Relaxed structures: amorphous Al0.8B0.2O0.33N0.78 on GaN

The learned potential PET-MAD made the insulator by melting and quenching. DFT then relaxed each cell, the stacks only partly.

A cell of the glass alone (Al52B13N51O21), relaxed in r2SCAN:
137
Lattice="11.8948 -0.1509 -0.1132 -0.1509 11.6677 0.084 -0.1132 0.084 11.9201" pbc="T T T"
N 4.421 7.931 0.11
O 11.777 0.588 0.294
N 6.871 2.717 0.264
N 3.223 3.574 0.33
B 10.682 4.816 0.346
B 4.202 4.671 0.478
Al 3.212 1.763 0.703
Al 8.692 2.957 0.683
N 1.781 7.074 0.836
Al 11.046 1.969 0.983
N 9.363 10.305 1.039
O 11.449 7.619 1.102
N 3.834 10.14 1.122
Al 11.159 10.68 1.107
Al 5.217 11.469 1.106
Al 1.157 8.817 1.237
B 0.408 6.634 1.252
N 11.678 5.229 1.415
Al 3.584 7.087 1.429
B 5.898 2.623 1.466
N 9.323 1.468 1.56
N 4.866 1.588 1.589
O 4.001 5.379 1.669
N 8.989 4.11 2.108
O 6.68 11.13 2.14
Al 8.444 11.494 2.127
O 2.259 1.362 2.161
N 5.951 3.685 2.538
N 11.682 2.488 2.645
Al 7.41 4.794 2.751
Al 9.778 5.583 2.928
N 11.705 10.851 2.905
Al 9.718 2.594 3.042
Al 0.38 4.361 3
O 4.158 7.834 2.958
N 1.642 9.236 3.011
Al 3.565 9.704 2.967
Al 4.005 4.289 3.147
Al 3.644 1.141 3.346
N 8.125 6.38 3.275
Al 0.856 1.195 3.381
O 4.386 11.231 3.45
O 2.093 4.651 3.521
B 0.646 10.037 3.704
Al 6.165 11.234 3.882
N 8.766 11.348 3.939
B 4.648 7.051 4.037
O 4.064 2.741 4.059
N 11.131 5.059 4.113
Al 5.858 2.809 4.29
B 2.533 5.759 4.321
N 4.015 5.765 4.313
Al 10.481 11.222 4.252
O 2.282 0.623 4.483
N 6.58 1.211 4.556
Al 7.556 7.49 4.591
N 9.082 2.717 4.698
Al 1.93 8.502 4.767
N 1.677 6.723 4.902
O 3.48 9.252 4.912
N 11.685 0.772 4.956
Al 8.415 1.078 5.007
N 5.692 7.42 4.959
O 6.276 4.235 5.263
N 0.597 9.796 5.262
Al 10.256 3.895 5.42
Al 0.022 6.284 5.479
N 6.185 10.282 5.516
N 8.593 8.352 5.78
Al 1.117 11.588 5.831
Al 5.32 5.714 5.95
Al 4.931 9.034 5.877
Al 6.33 0.366 6.223
B 0.029 1.777 6.242
N 9.272 5.203 6.171
N 11.598 2.99 6.335
Al 7.728 4.315 6.435
Al 7.824 9.938 6.491
N 8.176 0.211 6.669
Al 9.371 6.93 6.66
N 11.341 7.1 6.809
N 5.018 1.191 7.041
O 6.767 5.762 7.094
O 4.036 5.959 7.08
Al 0.011 9.047 7.104
N 0.767 0.873 7.279
N 7.761 2.998 7.724
N 4.4 8.964 7.725
B 4.163 0.669 7.825
Al 8.446 1.309 8.146
Al 11.16 2.941 8.072
N 10.64 9.731 8.236
Al 11.054 11.561 8.248
O 10.242 1.378 8.287
Al 4.078 7.133 8.278
N 1.4 9.32 8.254
N 7.538 9.472 8.27
Al 11.098 6.426 8.558
N 3.254 0.118 8.69
Al 7.218 6.333 8.678
N 9.127 6.912 8.665
Al 5.967 8.939 8.726
Al 3.029 9.842 8.652
B 7.156 3.471 8.879
Al 1.624 1.17 9.041
N 10.794 4.572 8.98
Al 9.08 8.87 8.968
N 5.756 7.236 9.334
O 0.571 2.634 9.424
O 6.082 2.838 9.608
N 7.514 4.719 9.681
Al 0.202 9.495 9.681
O 8.088 1.042 9.832
Al 9.273 5.239 9.848
O 3.094 6.93 9.78
O 0.305 11.537 9.774
N -0.017 7.598 10.128
Al 11.741 3.774 10.348
O 3.468 9.852 10.541
Al 3.735 11.667 10.578
Al 6.652 1.413 10.658
Al 1.575 6.803 10.724
Al 4.715 6.856 10.758
N 9.323 8.852 10.834
Al 6.242 4.089 10.896
N 1.298 4.966 10.864
N 5.524 0.149 11.149
N 2.48 1.049 11.078
Al 10.499 7.517 11.347
N 4.967 5.192 11.428
B 2.178 4.246 11.501
N 9.843 5.837 11.494
Al 0.869 11.724 11.459
N 10.511 3.466 11.788
B 3.861 9.346 11.898
B 9.125 9.669 11.857
N 0.384 10.05 11.954

A cell of the glass alone (Al52B13N51O21), relaxed in r2SCAN:
137
Lattice="11.3227 0.1948 -0.0487 0.1948 11.9502 0.0111 -0.0487 0.0111 11.6244" pbc="T T T"
N 6.084 5.979 -0.01
N 8.412 7.727 0.025
Al 6.558 1.124 0.052
O 10.768 2.252 0.063
N 1.52 0.553 0.216
N 4.815 1.794 0.231
N 4.465 10.82 0.18
N 4.133 4.458 0.26
Al 3.43 9.254 0.292
N 1.567 5.995 0.629
Al 3.392 6.13 0.67
Al 0.36 10.71 0.67
N 1.715 9.489 0.768
O 11.042 8.028 0.875
N 7.921 0.419 1.207
B 0.606 5.32 1.231
Al 7.715 3.324 1.336
N 7.196 9.957 1.267
Al 4.692 3.145 1.465
B 4.717 10.655 1.641
Al 10.771 3.068 1.706
Al 7.909 8.311 1.697
N 11.019 4.853 1.908
Al 5.915 5.793 1.879
B 7.681 11.129 1.911
Al 1.294 0.614 2.113
N 4.102 9.377 2.076
N 6.28 3.967 2.232
O 9.104 2.754 2.255
O 0.979 2.312 2.44
N 4.053 6.449 2.411
O 5.33 11.578 2.39
N 11.433 11.565 2.395
Al 2.35 9.935 2.537
Al 11.136 8.229 2.641
N 6.741 7.255 2.699
Al 4.976 8.015 2.85
O 9.398 8.707 2.905
Al 8.378 1.154 2.967
N 3.979 2.532 3.023
N 2.768 11.725 3.131
Al 4.218 0.7 3.38
N 8.005 11.258 3.381
Al 2.267 2.887 3.605
N 0.928 9.285 3.623
N 6.652 1.424 3.709
Al 2.666 6.282 3.711
N 0.654 6.75 3.729
B 0.474 10.694 3.689
Al 5.694 2.938 3.799
O 2.078 4.612 3.783
Al 0.258 4.985 3.776
Al 8.875 9.882 4.162
B 6.982 12.032 4.191
Al 6.902 7.533 4.548
O 5.249 8.384 4.533
O 9.324 1.415 4.573
Al 2.223 0.044 4.984
O 10.965 4.199 4.981
N 0.661 11.289 5.031
N 1.717 1.991 5.091
Al 1.078 7.943 5.078
O 7.78 8.946 5.126
N 5.718 3.987 5.224
N 4.044 0.804 5.277
N 2.876 7.335 5.327
N 6.399 11.486 5.405
Al 7.377 4.606 5.519
Al 10.271 0.244 5.58
O 9.549 10.649 5.622
B 9.279 2.292 5.715
O 8.449 3.325 5.82
N 7.359 6.332 5.796
Al 4.108 8.781 5.849
B 5.076 0.154 5.968
Al 0.392 2.852 6.096
N 2.916 10.227 6.208
Al 3.015 2.085 6.341
Al 6.916 9.985 6.289
B 4.984 4.167 6.38
Al 1.032 10.145 6.534
N 10.292 1.778 6.689
N 0.211 8.485 6.651
Al 3.045 6.459 6.917
N 4.769 5.533 7.062
N 5.664 8.711 7.094
N 4.37 3.072 7.23
Al 6.27 6.835 7.165
Al 9.777 9.837 7.297
O 2.302 0.663 7.427
O 5.094 11.98 7.451
N 1.482 3.253 7.575
O 11.071 11.169 7.629
N 1.454 5.878 7.733
Al 3.48 11.114 7.724
N 7.899 10.397 7.872
Al 11.34 7.327 8.02
B 1.771 4.51 8.204
Al 4.875 1.627 8.323
N 9.818 6.075 8.327
Al 10.496 0.837 8.399
O 3.438 7.446 8.368
O 9.679 8.361 8.382
Al 4.305 4.494 8.486
B 8.895 7.181 8.462
Al 6.804 9.02 8.609
Al 1.847 1.83 8.727
O 6.593 1.778 8.661
B 9.388 4.871 8.73
N 7.461 7.201 8.698
Al 7.66 12.057 8.859
N 8.864 3.76 9.207
O 3.461 10.194 9.173
N 2.717 4.608 9.391
Al 2.286 6.523 9.475
Al 4.133 8.609 9.475
N 9.071 0.75 9.554
N 0.357 1.409 9.641
N 3.473 1.594 9.616
Al 7.093 3.254 9.627
N 5.482 4.138 9.839
O 0.738 7.439 9.822
N 5.86 8.78 10.18
Al 9.381 2.374 10.395
N 6.992 11.633 10.506
Al 3.933 3.122 10.598
Al 6.966 7.257 10.631
B 0.504 1.308 11.046
N 3.204 7.626 10.996
B 5.285 4.936 11.094
Al 3.443 0.516 11.241
Al 8.81 11.637 11.171
N 7.661 2.672 11.289
Al 6.18 10.22 11.299
N 10.172 10.475 11.297
Al 9.777 8.75 11.447
Al 1.213 7.779 11.583

A cell of the glass alone (Al52B13N51O21), relaxed in r2SCAN:
137
Lattice="12.0837 -0.3989 -0.1121 -0.3989 11.5139 0.0492 -0.1121 0.0492 11.6627" pbc="T T T"
O 9.122 1.122 0.084
N 1.7 7.239 0.066
Al -0.036 6.802 0.282
Al 8.342 2.642 0.647
Al 8.283 8.639 0.591
B 3.418 10.467 0.611
N 5.049 10.618 0.557
Al 5.742 0.919 0.743
Al 4.094 3.113 0.725
O 9.065 6.888 0.82
Al 5.72 6.8 0.854
N 9.901 3.621 0.959
O 6.987 3.742 1.029
N 4.186 7.775 1.155
Al 8.996 0.117 1.575
Al 9.785 5.421 1.633
Al 0.671 4.875 1.729
Al 2.465 7.261 1.73
O 7.375 1.186 1.818
N 8.182 9.894 1.841
N 4.455 1.615 1.855
N 11.514 5.921 1.999
Al 4.763 9.365 2.026
N 3.16 10.461 2.085
Al 10.672 2.678 2.34
O 2.18 5.567 2.283
N 0.43 3.294 2.523
N 4.327 3.926 2.542
Al 6.164 4.242 2.544
N 6.322 6.097 2.544
N 10.34 0.863 2.633
B 4.092 2.536 2.916
O 8.626 5.168 3.05
B 7.668 6.316 3.091
N 1.556 8.113 3.112
Al 1.761 9.897 3.133
Al 4.096 0.327 3.239
Al -0.008 0.958 3.238
Al 7.699 9.254 3.495
B 8.435 3.82 3.647
Al 3.144 4.936 3.596
Al 7.059 1.417 3.696
N 7.157 3.279 3.746
Al -0.049 7.198 3.685
N 8.03 7.45 3.743
N 5.654 9.011 3.661
N 0.357 10.916 3.821
B 0.78 3.167 3.911
O 9.678 3.215 3.851
O 5.774 0.218 4.016
N 3.521 1.887 4.03
Al 5.59 7.131 4.036
N 3.766 6.509 4.425
Al 10.09 1.521 4.579
N -0.072 2.231 4.589
N 2.005 3.707 4.623
O 3.079 10.633 4.587
O 8.403 0.892 4.665
N 10.979 7.858 4.688
Al 10.906 9.713 4.739
Al 2.243 7.549 4.771
N 8.973 9.737 4.885
B 2.618 2.295 5.022
Al 4.883 10.181 4.95
Al 9.165 7.821 5.156
N 0.834 6.423 5.321
Al 1.454 10.944 5.596
O 5.969 6.379 5.664
N 1.651 8.958 5.863
Al 8.517 11.184 5.991
N 2.098 1.413 6.066
Al 1.387 4.822 6.081
N 10.496 0.682 6.232
Al 4.263 6.323 6.238
Al 0.019 7.941 6.259
Al 0.236 2.189 6.405
N -0.334 10.693 6.464
O 8.646 7.046 6.568
N 5.233 9.742 6.688
B 11.546 -0.062 6.872
N 0.189 3.841 6.938
Al 7.163 6.371 7.031
N 3.235 4.979 7.05
B 2.412 8.845 7.104
B 6.319 10.48 7.063
N 3.322 7.657 7.262
N 7.384 11.162 7.359
N 7.504 4.503 7.675
B 3.705 3.888 7.85
B 6.321 3.97 7.883
N 11.553 8.026 7.941
Al 2.259 1.359 7.954
N 0.314 1.034 8.059
Al 4.881 8.458 8.075
N 2.143 9.797 8.115
Al 0.369 10.059 8.103
N 5.093 3.498 8.204
O 10.375 5.336 8.186
Al 11.576 3.983 8.319
Al 2.607 6.276 8.347
N 6.068 7.087 8.282
O 2.843 3.057 8.563
Al 11.575 6.456 8.821
Al 8.944 4.555 8.879
N 3.585 0.653 8.963
N 0.924 5.729 8.962
Al 4.342 2.159 9.406
N 10.149 3.148 9.46
Al 3.129 10.459 9.53
O 9.741 -0.036 9.591
Al 11.623 0.341 9.633
Al 10.798 8.713 9.684
N 4.482 9.155 9.725
O -0.329 10.546 9.738
Al 9.099 1.652 10.019
O 8.165 5.856 9.964
N 3.364 6.4 10.015
Al 6.482 6.72 9.97
B 8.526 10.353 10.107
O 7.232 10.629 10.367
O 7.744 2.892 10.459
N 10.929 7.045 10.456
N 9.141 9.054 10.488
Al 1.706 5.639 10.714
Al 9.155 7.072 10.716
B 4.074 5.443 10.75
Al 5.816 9.657 10.849
O 11.75 1.517 10.9
Al 6.297 3.775 11.002
Al 3.139 8.24 11.021
N 5.092 2.375 11.098
Al 11.134 3.17 11.111
N 5.497 5.466 11.056
N 2.507 10.076 11.25
O 3.212 4.452 11.371
N 6.644 7.99 11.438
N 0.232 4.926 11.595

A cell of the glass alone (Al52B13N51O21), relaxed in r2SCAN:
137
Lattice="11.5584 0.1858 -0.1926 0.1858 11.2255 0.1217 -0.1926 0.1217 11.8694" pbc="T T T"
N 8.051 1.798 -0.056
Al 7.139 7.329 0.067
Al 2.436 0.108 0.174
Al 3.607 3.22 0.235
B 8.126 4.805 0.309
Al 5.775 10.466 0.49
B 10.008 8.31 0.606
N 6.85 5.563 0.684
O 8.818 7.623 0.664
N 3.535 7.194 0.846
N 11.086 2.318 0.937
Al 11.077 4.158 0.885
O 8.653 10.161 0.87
O 3.265 1.616 0.994
N 6.291 8.688 1.007
Al 6.532 2.287 1.051
N 4 10.262 1.052
Al 9.325 2.173 1.171
N 9.148 4.235 1.181
N 1.141 11.191 1.421
N 5.97 0.614 1.641
N 3.634 4.691 1.622
Al 0.904 9.291 1.622
N 10.885 8.501 1.697
Al 4.572 8.577 1.742
B 0.185 1.107 1.818
B 3.321 6.144 1.86
Al 7.921 8.974 1.93
Al 4.149 0.506 2.056
Al 5.916 4.986 2.231
O 8.788 1.056 2.539
N 6.837 3.397 2.634
N 0.34 4.565 2.634
Al 7.17 0.375 3.047
Al 8.642 4.14 2.969
Al 2.221 4.575 2.985
B 10.457 8.011 2.974
N 1.881 9.283 3.18
N 2.875 6.323 3.34
N 8.986 8.053 3.253
Al 1.746 11.132 3.272
N 0.195 1.125 3.372
N 4.725 8.451 3.555
N 7.499 9.83 3.62
N 3.318 0.261 3.668
N 6.132 5.986 3.709
Al 0.14 3.03 3.833
Al 9.977 1.29 3.889
Al 10.959 5.672 3.913
N 9.834 3.083 3.97
N 11.391 7.517 4.005
Al 1.734 7.736 4.126
N 9.062 5.451 4.247
B 8.653 9.141 4.17
O 1.986 3.318 4.258
Al 4.581 6.741 4.341
Al 7.762 6.704 4.263
Al 6.331 2.921 4.416
Al 3.513 9.627 4.361
N 6.374 1.061 4.524
Al 6.093 9.104 4.607
O 4.625 2.943 4.834
Al 4.509 0.981 4.885
N 9.409 0.58 5.441
N 0.272 4.501 5.419
N 9.334 9.307 5.429
Al 9.118 3.943 5.511
B 1.612 4.017 5.478
N 7.126 7.852 5.744
Al 10.932 8.288 5.684
N 2.572 8.542 5.662
N 4.926 9.982 5.684
B 10.221 10.535 5.736
Al 7.676 1.085 5.876
N 7.491 3.065 5.94
N 11.505 10.04 6.052
N 4.885 6.85 6.328
Al 4.001 3.08 6.501
N 2.515 4.123 6.534
B 6.333 6.86 6.528
N 3.968 1.198 6.671
Al 4.14 8.537 6.738
Al 8.057 9.231 6.798
Al 11.225 5.23 6.918
Al 1.549 9.498 6.881
O 9.676 4.493 7.033
N 11.36 7.112 7.001
Al 5.275 10.869 7.236
B 2.693 0.917 7.347
N 7.215 10.986 7.294
Al 6.853 3.76 7.538
O 5.087 3.986 7.546
N 6.819 5.966 7.616
O 2.496 10.805 7.632
B 2.156 4.89 7.695
O 1.912 1.83 7.952
Al 4.832 5.728 8.019
O 2.986 5.968 8.03
N 8.836 8.527 8.279
Al 10.334 7.521 8.392
O 1.97 8.579 8.387
N 4.691 9.501 8.371
N 0.923 4.903 8.473
Al 1.459 6.877 8.741
Al 7.274 0.451 8.843
Al 7.774 6.928 8.867
N 6.967 2.309 8.991
O 9.425 6.265 9.247
O 4.097 1.558 9.342
Al 2.947 9.845 9.275
Al 2.423 1.838 9.634
O 9.803 3.105 9.662
O 0.069 7.708 9.772
N 5.018 5.894 9.909
Al 5.466 9.113 9.98
Al 8.703 9.161 9.995
O 8.756 10.937 9.975
Al 9.759 4.766 10.055
Al 5.485 1.884 10.183
Al 8.225 2.845 10.241
N 7.092 8.123 10.212
Al 1.196 4.631 10.322
O 2.043 6.218 10.437
O 2.351 11.296 10.396
N 7.9 4.664 10.742
N 3.598 8.64 10.666
N 6.244 11.122 10.67
N 2.176 3.228 10.786
Al 3.684 6.702 10.769
Al 5.987 4.819 10.958
B 0.123 8.337 10.981
O 11.191 5.012 11.12
O 10.251 8.804 11.151
N 5.27 3.17 11.583
Al 7.991 11.382 11.551
B 2.649 8.347 11.759
N 1.215 8.675 11.82

A cell of the glass alone (Al52B13N51O21), relaxed in r2SCAN:
137
Lattice="11.6028 0.0095 0.1145 0.0095 11.9915 0.111 0.1145 0.111 11.6368" pbc="T T T"
N 5.714 8.365 0.265
N 1.747 0.588 0.495
N 0.744 9.631 0.463
N 3.633 9.975 0.543
N 10.137 7.69 0.562
B 4.617 9.191 0.587
Al 5.338 6.516 0.713
B 7.14 8.889 0.661
O 6.256 4.825 0.818
N 1.932 3.938 0.919
Al 2.453 5.73 1.095
Al 2.123 10.75 1.072
O 8.213 1.961 1.229
N 11.325 2.048 1.327
O 1.286 7.082 1.265
B 0.956 1.299 1.483
Al 11.585 4.032 1.575
O 6.639 11.397 1.837
N 7.717 8.729 1.921
Al 2.982 2.729 1.975
Al 9.255 7.703 2.142
Al 7.282 0.871 2.324
Al 9.706 1.691 2.36
Al 5.66 4.353 2.467
N 5.356 6.303 2.533
B 1.491 7.13 2.625
N 1.72 1.602 2.737
N 4.557 2.942 2.707
Al 7.846 10.433 2.691
N 8.982 0.074 2.913
O 8.691 6.127 2.889
O 2.158 10.765 2.851
N 2.455 6.094 2.95
N 11.469 5.051 3.071
Al 7.005 6.273 3.456
N 1.01 8.153 3.514
Al 4.019 6.718 3.68
B 11.293 8.402 3.665
N 9.997 8.514 3.662
N 9.57 2.913 3.911
Al 9.837 4.938 3.893
Al 2.223 0.082 3.96
B 1.104 2.016 4.001
Al 1.324 5.093 4.049
Al 2.272 9.427 4.05
N 6.876 1.471 4.051
N 6.714 4.491 4.06
Al 5.075 1.921 4.227
N 3.781 8.425 4.251
O 1.416 3.293 4.491
Al 8.154 0.112 4.607
Al 7.797 3.055 4.624
N 7.691 10.299 4.557
N 0.48 0.981 4.749
N 3.753 0.733 4.82
O 6.808 7.223 4.928
O 4.075 5.536 4.979
Al 9.341 9.448 5.144
Al 10.444 1.917 5.381
Al 5.469 4.601 5.467
Al 6.776 9.017 5.458
N 2.129 10.634 5.455
N 9.534 5.451 5.628
B 4.141 8.547 5.581
N 5.017 2.875 5.887
O 1.679 5.344 5.865
Al 8.282 6.688 6.031
N 10.568 10.393 5.958
Al 3.853 11.172 5.994
Al 0.478 11.311 5.984
N 9.03 0.844 6.141
N 5 9.607 6.204
Al 1.144 3.688 6.262
N 8.353 8.479 6.396
Al 3.653 1.768 6.513
N 7.968 3.142 6.606
Al 3.393 5.881 6.622
O 3.775 7.639 6.622
N 11.106 2.975 6.825
B 8.053 1.68 6.883
Al 9.679 4.207 7.015
O 5.33 5.471 7.059
N 2.212 2.661 7.345
Al 9.803 11.407 7.261
O 3.929 0.156 7.39
Al 6.124 2.754 7.381
N 11.55 0.083 7.67
N 6.992 1.2 7.717
O 7.845 6.025 7.692
Al 4.743 8.629 7.818
Al 0.566 1.796 7.911
Al 8.189 8.9 8.115
O 2.989 5.525 8.379
Al 6.218 6.237 8.402
O 4.762 2.86 8.549
N 8.499 10.683 8.495
N 6.349 8.179 8.597
Al 3.012 3.674 8.77
N 10.315 4.918 8.828
Al 9.132 6.295 8.852
Al 7.085 11.839 8.945
O 9.385 8.006 9.117
N 3.519 8.421 9.209
Al 3.801 11.674 9.213
B 2.677 9.458 9.315
N 2.15 10.661 9.302
Al 0.453 11.501 9.328
O 5.54 10.86 9.454
Al 2.761 6.802 9.762
N 0.744 1.275 9.857
Al 0.254 5.238 9.899
N 5.662 5.425 9.926
N 1.497 3.809 10.009
N 3.31 1.079 10.108
Al 6.159 9.215 10.13
Al 4.648 2.276 10.268
N 1.028 6.849 10.256
Al 8.943 10.777 10.333
O 8.029 0.327 10.372
O 8.146 3.397 10.49
Al 9.496 4.519 10.523
N 8.41 6.042 10.577
N 10.729 10.811 10.56
B 2.013 1.012 10.684
N 3.783 3.863 10.685
B 4.474 5.124 10.654
Al 7.062 4.81 10.867
Al 9.036 7.787 10.908
Al 0.149 2.647 10.963
N 7.868 9.367 11.005
B 2.393 3.906 11.116
Al 7.677 1.84 11.228
O 5.997 1.996 11.209
N 3.825 6.236 11.426
N 10.95 4.317 11.508
B 11.475 10.294 11.538
Al 0.379 7.904 11.642

A cell of the glass alone (Al52B13N51O21), relaxed in r2SCAN:
137
Lattice="11.768 -0.1111 0.175 -0.1111 11.2777 0.1809 0.175 0.1809 11.3174" pbc="T T T"
Al 10.377 2.096 0.204
Al 0.145 8.833 0.186
Al 4.962 5.834 0.4
O 6.568 6.616 0.431
O 8.598 2.224 0.479
B 4.049 3.502 0.569
Al 9.304 10.4 0.829
N 5.352 4.053 0.86
O 6.468 0.51 1.093
Al 1.611 6.438 1.131
N 5.267 9.02 1.116
Al 6.948 8.127 1.204
O 2.873 3.447 1.305
N 3.498 6.328 1.375
N 1.45 8.22 1.417
O 10.615 9.32 1.427
Al 1.562 2.105 1.473
Al 11.485 4.507 1.529
N 11.514 2.584 1.656
Al 3.564 8.282 1.811
N 2.669 10.233 1.938
O 8.884 0.042 2.026
Al 7.912 1.494 1.992
N 9.752 4.926 2.078
B 1.491 9.413 2.311
Al 5.595 10.483 2.309
N 1.075 5.309 2.524
B 3.173 0.108 2.632
N 8.016 7.998 2.637
Al 5.981 3.929 2.674
Al 2.989 4.924 2.661
Al 8.994 6.465 2.706
B 8.793 4.211 2.876
N 4.506 0.256 3.007
N 2.12 1.129 3.056
Al 10.767 8.826 3.122
N 6.679 2.236 3.282
N 8.912 2.825 3.32
N 7.578 5.081 3.336
N 0.569 9.727 3.314
B 8.123 9.156 3.442
Al 10.691 2.352 3.454
N 4.333 3.635 3.533
O 3.959 8.179 3.509
O 6.796 9.781 3.705
N 10.431 7.024 3.82
Al 0.753 0.071 3.891
Al 5.033 1.766 3.929
Al 11.551 5.53 4.023
B 7.738 2.594 4.25
B 4.208 7.068 4.237
N 9.342 9.49 4.206
O 11.3 3.758 4.333
N 3.21 5.981 4.404
N 10.974 0.897 4.532
Al 7.106 6.11 4.849
N 5.466 7.027 4.95
Al 2.678 1.472 5.021
Al 3.636 4.282 5.099
Al 6.345 8.688 5.125
Al 9.606 7.915 5.236
Al 1.87 6.774 5.319
Al 9.615 10.936 5.294
O 7.853 7.692 5.371
N 1.58 0.159 5.608
Al 0.542 3.817 5.593
O 1.933 8.397 5.572
N 4.473 1.295 5.71
N 7.598 2.683 5.676
N 0.483 5.697 5.673
N 2.27 3.14 5.777
N 4.809 4.362 6.436
O 8.25 11.138 6.407
Al 11.762 0.729 6.525
Al 1.89 9.807 6.498
Al 5.274 6.125 6.636
O 6.069 9.646 6.573
O 10.764 10.455 6.606
Al 6.649 3.881 6.725
N 7.125 5.652 6.7
Al 7.845 1.378 6.934
N 10.133 7.543 6.94
N 11.613 2.578 7.014
Al 4.887 11.047 6.967
Al 4.419 2.661 7.093
Al 11.212 6.039 7.335
Al 8.654 6.356 7.483
N 3.462 9.861 7.605
Al 1.534 2.444 7.655
N 9.747 4.862 7.731
N 4.349 7.254 7.69
Al 10.761 9.133 7.761
N 6.404 0.465 7.915
O 0.813 9.288 7.896
Al 7.332 10.094 7.934
Al 10.238 3.113 8.078
B 3.939 8.566 8.079
O 3.24 1.983 8.219
N 5.955 2.92 8.203
O 0.766 0.866 8.272
N 8.965 1.789 8.457
B 6.268 1.632 8.8
N 0.249 6.14 8.774
N 9.263 9.739 8.771
B 4.371 7.004 9.126
Al 2.148 9.469 9.099
O 1.578 3.489 9.157
Al 9.426 0.186 9.344
N 8.529 6.777 9.342
Al 9.261 5.058 9.567
N 3.709 8.315 9.601
N 6.593 9.053 9.622
Al 0.398 4.613 9.741
N 5.213 6.081 9.831
Al 2.826 2.455 9.876
O 7.705 4.245 9.942
Al 0.619 0.493 9.996
Al 5.923 3.782 10.025
Al 6.839 7.106 9.95
Al 9.457 8.249 10.031
Al 8.298 2.595 10.082
N 10.491 3.603 10.07
N 6.516 1.877 10.227
B 11.835 6.638 10.214
O 4.15 3.374 10.523
N 11.172 7.863 10.504
B 7.588 9.738 10.498
N 1.365 10.186 10.545
Al 4.988 9.488 10.554
O 4.156 10.991 10.572
N 7.758 11.163 10.614
N 10.633 0.512 10.764
B 6.916 0.761 11.042
N 1.958 1.441 11.119
N 0.612 5.803 11.196
N 8.454 9.028 11.402
Al 2.703 11.06 11.499
